Relaxed structures from a DFT study of Sn on Si's site at the Frank partial of interstitial type in Si (Fd-3m)

They can include metastable forms and reference structures, such as a clean host or a free molecule. Learned potentials proposed many of the starting structures, and made any amorphous part.

The defect in the dipole's cell (Si623Sn), relaxed in r2SCAN:
624
Lattice="20.0514 -20.3168 -0.0005 20.2121 20.3168 -0.0013 0 0 15.3992" pbc="T T T"
Si 25.358 -12.39 0.02
Si 18.646 -9.758 0.019
Si 14.105 -9.166 0.003
Si 20.896 -9.008 0.039
Si 14.127 -6.771 0.042
Si 25.556 6.785 0.041
Si 18.796 9.021 0.039
Si 25.568 9.177 0.002
Si 21.044 9.77 0.017
Si 14.337 12.402 0.02
Si 25.375 -10.047 0.059
Si 27.66 -9.516 0.103
Si 27.655 -7.133 0.119
Si 20.92 -6.657 0.079
Si 29.919 -6.551 0.131
Si 23.2 -5.969 0.1
Si 16.362 -5.893 0.067
Si 23.242 -3.592 0.14
Si 16.376 -3.511 0.118
Si 11.793 -2.807 0.119
Si 18.656 -2.735 0.128
Si 21.032 2.751 0.128
Si 27.893 2.825 0.119
Si 23.31 3.531 0.117
Si 16.449 3.608 0.14
Si 23.323 5.911 0.066
Si 16.493 5.983 0.1
Si 9.778 6.564 0.131
Si 18.771 6.671 0.078
Si 12.042 7.147 0.119
Si 12.044 9.529 0.102
Si 14.326 10.059 0.058
Si 29.936 -4.154 0.176
Si 25.529 -2.883 0.167
Si 18.707 -0.363 0.192
Si 20.983 0.379 0.192
Si 14.161 2.905 0.167
Si 9.759 4.168 0.176
Si 25.518 -0.461 0.279
Si 14.168 0.487 0.279
Si 11.911 -0.289 0.424
Si 27.778 0.308 0.424
Si 8.303 -1.339 1.473
Si 31.391 1.35 1.471
Si 6.016 -1.137 1.597
Si 33.678 1.146 1.596
Si 19.749 -19.155 1.746
Si 35.847 -1.947 1.736
Si 33.738 -1.115 1.653
Si 5.957 1.124 1.655
Si 3.848 1.955 1.738
Si 37.815 1.976 1.73
Si 22.091 18.346 1.731
Si 19.943 19.152 1.747
Si 17.562 -15.999 1.834
Si 6.385 -4.77 1.84
Si 8.502 -3.635 1.84
Si 31.187 3.647 1.838
Si 33.305 4.779 1.838
Si 22.132 16.005 1.834
Si 24.121 -16.062 1.868
Si 19.757 -15.207 1.853
Si 26.445 -13.251 1.943
Si 13.076 -13.211 1.865
Si 19.753 -12.874 1.897
Si 15.259 -12.233 1.885
Si 21.988 -12.144 1.92
Si 15.263 -9.875 1.923
Si 10.788 -9.577 1.884
Si 17.494 -9.016 1.927
Si 10.847 -7.196 1.885
Si 33.331 -4.73 1.896
Si 35.626 -4.246 1.867
Si 6.365 4.74 1.897
Si 28.833 7.208 1.885
Si 22.19 9.03 1.946
Si 28.871 9.587 1.886
Si 24.416 9.887 1.925
Si 17.705 12.154 1.918
Si 24.428 12.244 1.886
Si 19.939 12.882 1.897
Si 26.61 13.221 1.866
Si 13.253 13.261 1.944
Si 19.937 15.213 1.853
Si 28.75 -10.437 2.026
Si 22.011 -9.808 1.962
Si 24.288 -9.18 1.985
Si 31.002 -7.487 2.04
Si 24.308 -6.816 2.021
Si 17.513 -6.651 1.986
Si 26.589 -6.197 2.047
Si 12.968 -6.028 1.968
Si 19.777 -5.879 2.006
Si 12.961 -3.589 2.033
Si 19.81 -3.515 2.049
Si 15.218 -2.719 2.042
Si 24.465 2.749 2.049
Si 19.88 3.531 2.049
Si 26.724 3.607 2.034
Si 19.912 5.894 2.007
Si 26.713 6.044 1.969
Si 13.107 6.213 2.048
Si 22.174 6.669 1.987
Si 15.387 6.83 2.022
Si 8.696 7.501 2.04
Si 15.41 9.193 1.986
Si 17.685 9.82 1.961
Si 10.961 10.45 2.029
Si 26.624 -3.79 2.082
Si 28.902 -3.145 2.135
Si 22.099 -2.785 2.068
Si 22.123 -0.409 2.124
Si 17.567 0.426 2.124
Si 17.592 2.802 2.067
Si 10.791 3.161 2.136
Si 13.069 3.807 2.084
Si 15.298 -0.327 2.173
Si 24.389 0.353 2.176
Si 28.814 -0.707 2.424
Si 10.876 0.723 2.424
Si 8.828 -0.069 3.335
Si 30.865 0.08 3.333
Si 5.041 -1.93 3.544
Si 34.655 1.936 3.543
Si 32.536 -1.587 3.571
Si 2.886 -1.164 3.646
Si 36.809 1.167 3.644
Si 7.156 1.596 3.575
Si 20.765 -18.358 3.673
Si 36.846 -1.146 3.66
Si 2.852 1.147 3.662
Si 18.932 18.351 3.677
Si 20.84 -16.021 3.763
Si 23.051 -15.264 3.795
Si 16.466 -15.233 3.765
Si 16.427 -12.911 3.805
Si 23.081 -12.949 3.841
Si 18.639 -12.101 3.826
Si 11.929 -10.236 3.806
Si 18.643 -9.757 3.832
Si 14.079 -9.164 3.836
Si 9.702 -6.542 3.802
Si 5.183 -4.219 3.756
Si 9.725 -4.151 3.787
Si 32.249 -3.872 3.817
Si 7.446 3.882 3.819
Si 29.963 4.163 3.785
Si 34.509 4.226 3.753
Si 29.982 6.553 3.8
Si 32.115 7.716 3.793
Si 27.733 10.246 3.816
Si 21.049 12.11 3.825
Si 27.781 12.611 3.795
Si 23.262 12.918 3.807
Si 16.615 12.959 3.84
Si 23.227 15.239 3.765
Si 16.645 15.272 3.796
Si 18.861 16.01 3.773
Si 25.361 -12.391 3.869
Si 25.395 -10.047 3.897
Si 27.673 -9.516 3.946
Si 20.896 -9.005 3.89
Si 14.124 -6.768 3.888
Si 20.922 -6.654 3.926
Si 23.203 -5.967 3.949
Si 16.352 -5.867 3.901
Si 23.324 5.912 3.916
Si 16.493 5.982 3.95
Si 18.771 6.67 3.929
Si 25.558 6.786 3.891
Si 18.796 9.021 3.889
Si 25.574 9.178 3.852
Si 21.043 9.77 3.868
Si 14.323 10.059 3.908
Si 14.337 12.402 3.87
Si 27.658 -7.133 3.967
Si 29.92 -6.55 3.98
Si 29.937 -4.153 4.025
Si 23.244 -3.591 3.989
Si 16.372 -3.495 3.957
Si 25.53 -2.882 4.017
Si 11.795 -2.809 3.969
Si 18.657 -2.733 3.977
Si 18.708 -0.362 4.041
Si 20.983 0.381 4.041
Si 21.033 2.752 3.977
Si 27.892 2.825 3.968
Si 14.162 2.9 4.018
Si 23.311 3.532 3.967
Si 16.449 3.607 3.99
Si 9.758 4.168 4.026
Si 9.777 6.565 3.981
Si 12.041 7.148 3.969
Si 12.039 9.53 3.952
Si 25.519 -0.46 4.129
Si 14.171 0.479 4.129
Si 11.912 -0.292 4.274
Si 27.779 0.308 4.273
Si 8.303 -1.34 5.322
Si 31.389 1.35 5.32
Si 6.016 -1.137 5.447
Si 33.676 1.141 5.442
Si 33.736 -1.119 5.501
Si 5.956 1.124 5.505
Si 19.75 -19.151 5.598
Si 35.847 -1.947 5.586
Si 3.846 1.954 5.588
Si 37.814 1.974 5.579
Si 22.091 18.346 5.581
Si 19.944 19.155 5.598
Si 24.12 -16.063 5.718
Si 17.561 -16.002 5.684
Si 19.766 -15.232 5.688
Si 13.076 -13.211 5.715
Si 19.767 -12.91 5.726
Si 15.259 -12.234 5.733
Si 10.801 -9.577 5.74
Si 17.41 -8.962 5.658
Si 10.851 -7.197 5.737
Si 6.386 -4.77 5.69
Si 33.331 -4.73 5.746
Si 35.626 -4.247 5.717
Si 8.503 -3.636 5.689
Si 31.186 3.646 5.686
Si 6.363 4.741 5.747
Si 33.304 4.778 5.687
Si 28.836 7.209 5.736
Si 28.88 9.588 5.74
Si 24.429 12.244 5.736
Si 19.939 12.883 5.746
Si 26.611 13.221 5.715
Si 19.937 15.213 5.703
Si 22.131 16.005 5.684
Si 26.445 -13.25 5.794
Si 21.992 -12.145 5.772
Si 15.228 -9.873 5.75
Si 22.054 -9.806 5.789
Si 24.319 -9.179 5.819
Si 17.499 -6.622 5.813
Si 12.971 -6.03 5.819
Si 26.715 6.045 5.819
Si 22.174 6.669 5.837
Si 22.191 9.03 5.796
Si 15.409 9.193 5.835
Si 17.684 9.82 5.811
Si 24.418 9.887 5.774
Si 17.705 12.154 5.768
Si 13.253 13.262 5.794
Si 28.745 -10.436 5.88
Si 31.001 -7.487 5.89
Si 24.314 -6.812 5.87
Si 26.593 -6.194 5.896
Si 19.779 -5.882 5.854
Si 26.628 -3.785 5.932
Si 12.963 -3.592 5.884
Si 19.811 -3.516 5.898
Si 22.101 -2.783 5.917
Si 15.223 -2.73 5.899
Si 17.593 2.8 5.917
Si 24.466 2.75 5.899
Si 19.88 3.53 5.899
Si 26.726 3.609 5.883
Si 13.069 3.805 5.933
Si 19.913 5.894 5.857
Si 13.106 6.212 5.897
Si 15.386 6.83 5.871
Si 8.696 7.501 5.891
Si 10.958 10.45 5.881
Si 28.905 -3.143 5.984
Si 22.124 -0.407 5.973
Si 15.301 -0.336 6.027
Si 17.568 0.424 5.974
Si 24.391 0.355 6.026
Si 10.791 3.16 5.986
Si 28.816 -0.705 6.274
Si 10.877 0.722 6.273
Si 8.828 -0.069 7.184
Si 30.867 0.081 7.184
Si 5.04 -1.929 7.394
Si 32.538 -1.586 7.423
Si 7.156 1.596 7.425
Si 34.649 1.924 7.392
Si 20.763 -18.349 7.528
Si 2.885 -1.162 7.496
Si 36.846 -1.146 7.511
Si 2.849 1.151 7.513
Si 36.808 1.167 7.494
Si 18.932 18.352 7.527
Si 20.835 -16.007 7.624
Si 16.448 -15.257 7.616
Si 23.05 -15.266 7.646
Si 5.182 -4.218 7.605
Si 9.726 -4.152 7.637
Si 29.966 4.165 7.636
Si 34.496 4.209 7.604
Si 32.12 7.717 7.644
Si 27.782 12.61 7.644
Si 23.227 15.239 7.615
Si 16.645 15.272 7.645
Si 18.861 16.01 7.623
Si 23.084 -12.951 7.691
Si 16.405 -12.943 7.657
Si 25.362 -12.39 7.72
Si 18.643 -12.266 7.671
Si 11.949 -10.234 7.667
Sn 18.655 -9.744 7.72
Si 14.108 -9.161 7.703
Si 21.071 -8.949 7.741
Si 14.126 -6.769 7.742
Si 9.703 -6.543 7.652
Si 32.249 -3.871 7.668
Si 7.446 3.882 7.669
Si 29.985 6.555 7.651
Si 25.559 6.786 7.741
Si 18.796 9.021 7.738
Si 25.575 9.178 7.702
Si 21.044 9.77 7.717
Si 27.734 10.246 7.665
Si 21.05 12.11 7.675
Si 14.336 12.402 7.719
Si 23.262 12.918 7.657
Si 16.615 12.959 7.69
Si 25.381 -10.046 7.758
Si 27.664 -9.515 7.802
Si 27.656 -7.132 7.818
Si 20.953 -6.618 7.779
Si 29.919 -6.55 7.831
Si 16.361 -5.898 7.766
Si 23.224 -5.937 7.8
Si 23.259 -3.57 7.84
Si 16.378 -3.516 7.817
Si 11.796 -2.81 7.819
Si 18.657 -2.738 7.828
Si 21.033 2.751 7.827
Si 27.896 2.829 7.818
Si 23.311 3.532 7.817
Si 16.449 3.606 7.839
Si 23.325 5.912 7.766
Si 16.493 5.982 7.799
Si 9.777 6.565 7.831
Si 18.771 6.67 7.778
Si 12.04 7.148 7.819
Si 12.039 9.53 7.802
Si 14.322 10.059 7.758
Si 29.937 -4.153 7.875
Si 25.542 -2.868 7.867
Si 18.708 -0.365 7.891
Si 20.984 0.379 7.891
Si 14.163 2.899 7.867
Si 9.757 4.168 7.876
Si 25.526 -0.451 7.979
Si 14.172 0.478 7.979
Si 11.912 -0.292 8.124
Si 27.784 0.315 8.124
Si 8.303 -1.34 9.172
Si 31.391 1.351 9.172
Si 6.016 -1.137 9.297
Si 33.677 1.141 9.299
Si 19.75 -19.152 9.45
Si 35.847 -1.947 9.437
Si 33.737 -1.119 9.355
Si 5.956 1.124 9.355
Si 3.846 1.953 9.438
Si 37.814 1.974 9.431
Si 22.091 18.346 9.431
Si 19.944 19.155 9.448
Si 17.561 -16.002 9.536
Si 6.386 -4.77 9.539
Si 8.503 -3.636 9.539
Si 31.186 3.647 9.539
Si 33.303 4.778 9.54
Si 22.131 16.005 9.534
Si 24.12 -16.063 9.569
Si 19.767 -15.233 9.57
Si 26.445 -13.25 9.645
Si 13.076 -13.211 9.567
Si 19.765 -12.91 9.614
Si 15.26 -12.233 9.591
Si 21.991 -12.144 9.615
Si 15.229 -9.873 9.649
Si 10.8 -9.577 9.591
Si 10.851 -7.197 9.588
Si 33.331 -4.73 9.596
Si 35.627 -4.247 9.568
Si 6.363 4.74 9.597
Si 28.836 7.209 9.586
Si 22.191 9.03 9.645
Si 28.88 9.588 9.589
Si 24.418 9.887 9.623
Si 17.705 12.154 9.618
Si 24.429 12.244 9.585
Si 19.939 12.883 9.596
Si 26.612 13.221 9.565
Si 13.253 13.262 9.644
Si 19.937 15.213 9.552
Si 28.745 -10.436 9.731
Si 22.055 -9.807 9.684
Si 24.319 -9.179 9.702
Si 31.001 -7.487 9.74
Si 24.314 -6.812 9.723
Si 17.499 -6.618 9.713
Si 26.593 -6.194 9.748
Si 12.97 -6.03 9.671
Si 19.78 -5.88 9.71
Si 12.963 -3.592 9.735
Si 19.812 -3.515 9.749
Si 15.223 -2.731 9.75
Si 24.466 2.751 9.749
Si 19.88 3.53 9.748
Si 26.726 3.609 9.734
Si 19.913 5.894 9.706
Si 26.715 6.046 9.669
Si 13.106 6.212 9.747
Si 22.174 6.669 9.687
Si 15.386 6.83 9.721
Si 8.696 7.501 9.741
Si 15.409 9.193 9.685
Si 17.684 9.82 9.66
Si 10.958 10.45 9.731
Si 17.41 -8.96 9.786
Si 26.628 -3.785 9.782
Si 28.905 -3.143 9.835
Si 22.102 -2.782 9.768
Si 22.124 -0.407 9.825
Si 17.568 0.424 9.824
Si 17.593 2.8 9.767
Si 10.791 3.16 9.835
Si 13.069 3.805 9.782
Si 15.301 -0.336 9.876
Si 24.391 0.355 9.876
Si 28.817 -0.704 10.124
Si 10.877 0.722 10.123
Si 8.828 -0.069 11.034
Si 30.866 0.081 11.035
Si 5.041 -1.931 11.244
Si 34.655 1.936 11.243
Si 32.537 -1.587 11.275
Si 2.886 -1.165 11.346
Si 36.81 1.167 11.345
Si 7.156 1.596 11.275
Si 20.765 -18.359 11.383
Si 36.846 -1.146 11.361
Si 2.852 1.147 11.363
Si 18.932 18.351 11.377
Si 20.841 -16.022 11.486
Si 23.051 -15.265 11.497
Si 16.466 -15.233 11.466
Si 16.427 -12.911 11.51
Si 23.08 -12.949 11.54
Si 18.639 -12.1 11.523
Si 11.929 -10.236 11.527
Si 9.702 -6.542 11.502
Si 5.183 -4.22 11.455
Si 9.725 -4.151 11.487
Si 32.249 -3.872 11.519
Si 7.446 3.882 11.519
Si 29.963 4.163 11.487
Si 34.509 4.226 11.454
Si 29.982 6.553 11.502
Si 32.115 7.716 11.496
Si 27.733 10.246 11.515
Si 21.049 12.11 11.524
Si 27.781 12.61 11.494
Si 23.262 12.918 11.506
Si 16.615 12.959 11.54
Si 23.227 15.239 11.464
Si 16.645 15.272 11.496
Si 18.861 16.01 11.473
Si 25.361 -12.391 11.571
Si 25.395 -10.047 11.619
Si 18.643 -9.757 11.605
Si 14.079 -9.164 11.57
Si 20.896 -9.004 11.589
Si 14.124 -6.768 11.596
Si 20.923 -6.654 11.631
Si 23.203 -5.967 11.65
Si 16.352 -5.867 11.634
Si 23.324 5.912 11.616
Si 16.493 5.982 11.649
Si 18.771 6.67 11.628
Si 25.558 6.786 11.591
Si 18.796 9.021 11.587
Si 25.574 9.178 11.551
Si 21.043 9.77 11.566
Si 14.323 10.059 11.608
Si 14.337 12.402 11.569
Si 27.673 -9.516 11.658
Si 27.658 -7.132 11.67
Si 29.92 -6.55 11.681
Si 29.937 -4.153 11.726
Si 23.244 -3.591 11.69
Si 16.372 -3.496 11.678
Si 25.531 -2.882 11.717
Si 11.795 -2.809 11.669
Si 18.657 -2.733 11.679
Si 18.708 -0.362 11.742
Si 20.984 0.381 11.742
Si 21.033 2.752 11.678
Si 27.892 2.826 11.669
Si 14.162 2.899 11.716
Si 23.311 3.532 11.667
Si 16.449 3.607 11.689
Si 9.757 4.168 11.725
Si 9.777 6.565 11.681
Si 12.041 7.148 11.668
Si 12.039 9.53 11.652
Si 25.519 -0.46 11.828
Si 14.172 0.479 11.828
Si 11.912 -0.292 11.973
Si 27.779 0.308 11.974
Si 8.303 -1.34 13.022
Si 31.392 1.351 13.021
Si 6.015 -1.137 13.147
Si 33.679 1.146 13.146
Si 33.738 -1.115 13.203
Si 5.957 1.124 13.205
Si 19.749 -19.155 13.302
Si 35.847 -1.947 13.287
Si 3.847 1.955 13.288
Si 37.816 1.976 13.28
Si 22.091 18.346 13.281
Si 19.943 19.152 13.299
Si 24.122 -16.062 13.419
Si 17.562 -15.999 13.385
Si 19.757 -15.207 13.403
Si 13.076 -13.211 13.417
Si 19.753 -12.874 13.444
Si 15.259 -12.233 13.438
Si 10.787 -9.577 13.447
Si 10.847 -7.197 13.439
Si 6.385 -4.77 13.39
Si 33.331 -4.73 13.446
Si 35.626 -4.246 13.417
Si 8.502 -3.635 13.388
Si 31.188 3.647 13.388
Si 6.365 4.74 13.448
Si 33.305 4.78 13.388
Si 28.833 7.208 13.436
Si 28.871 9.587 13.443
Si 24.428 12.244 13.435
Si 19.939 12.882 13.445
Si 26.61 13.221 13.414
Si 19.937 15.213 13.402
Si 22.132 16.005 13.384
Si 26.444 -13.251 13.495
Si 21.988 -12.144 13.467
Si 15.263 -9.875 13.476
Si 22.011 -9.807 13.51
Si 24.288 -9.18 13.535
Si 17.494 -9.016 13.516
Si 17.513 -6.651 13.539
Si 12.967 -6.028 13.523
Si 26.713 6.044 13.519
Si 22.174 6.669 13.536
Si 22.19 9.03 13.494
Si 15.41 9.193 13.534
Si 17.685 9.82 13.509
Si 24.416 9.887 13.472
Si 17.705 12.154 13.468
Si 13.253 13.261 13.494
Si 28.749 -10.437 13.585
Si 31.002 -7.487 13.591
Si 24.309 -6.816 13.571
Si 26.589 -6.197 13.597
Si 19.777 -5.879 13.558
Si 26.624 -3.789 13.632
Si 12.961 -3.589 13.586
Si 19.81 -3.515 13.599
Si 22.099 -2.785 13.617
Si 15.218 -2.72 13.606
Si 24.465 2.749 13.599
Si 17.592 2.802 13.617
Si 19.88 3.531 13.598
Si 26.724 3.607 13.584
Si 13.069 3.807 13.631
Si 19.912 5.894 13.556
Si 13.107 6.213 13.596
Si 15.387 6.83 13.57
Si 8.696 7.501 13.591
Si 10.961 10.45 13.583
Si 28.902 -3.145 13.685
Si 22.123 -0.409 13.674
Si 15.298 -0.328 13.73
Si 17.567 0.426 13.674
Si 24.389 0.353 13.726
Si 10.791 3.161 13.684
Si 28.815 -0.706 13.974
Si 10.876 0.723 13.972
Si 8.828 -0.069 14.884
Si 30.866 0.081 14.883
Si 5.039 -1.928 15.094
Si 32.538 -1.585 15.122
Si 7.157 1.595 15.125
Si 34.655 1.938 15.093
Si 20.762 -18.346 15.228
Si 2.884 -1.161 15.196
Si 36.846 -1.145 15.211
Si 2.848 1.152 15.212
Si 36.81 1.168 15.194
Si 18.931 18.348 15.227
Si 20.832 -16.003 15.323
Si 23.049 -15.263 15.346
Si 16.466 -15.23 15.315
Si 5.182 -4.218 15.305
Si 9.723 -4.15 15.337
Si 29.964 4.163 15.336
Si 34.51 4.228 15.303
Si 32.116 7.716 15.344
Si 27.778 12.61 15.344
Si 23.227 15.239 15.314
Si 16.644 15.271 15.345
Si 18.861 16.008 15.323
Si 16.428 -12.908 15.357
Si 23.079 -12.948 15.39
Si 18.642 -12.1 15.374
Si 11.944 -10.235 15.366
Si 9.699 -6.541 15.352
Si 32.248 -3.871 15.367
Si 7.448 3.881 15.369
Si 29.982 6.553 15.35
Si 27.724 10.246 15.365
Si 21.05 12.11 15.374
Si 23.262 12.918 15.356
Si 16.616 12.958 15.39
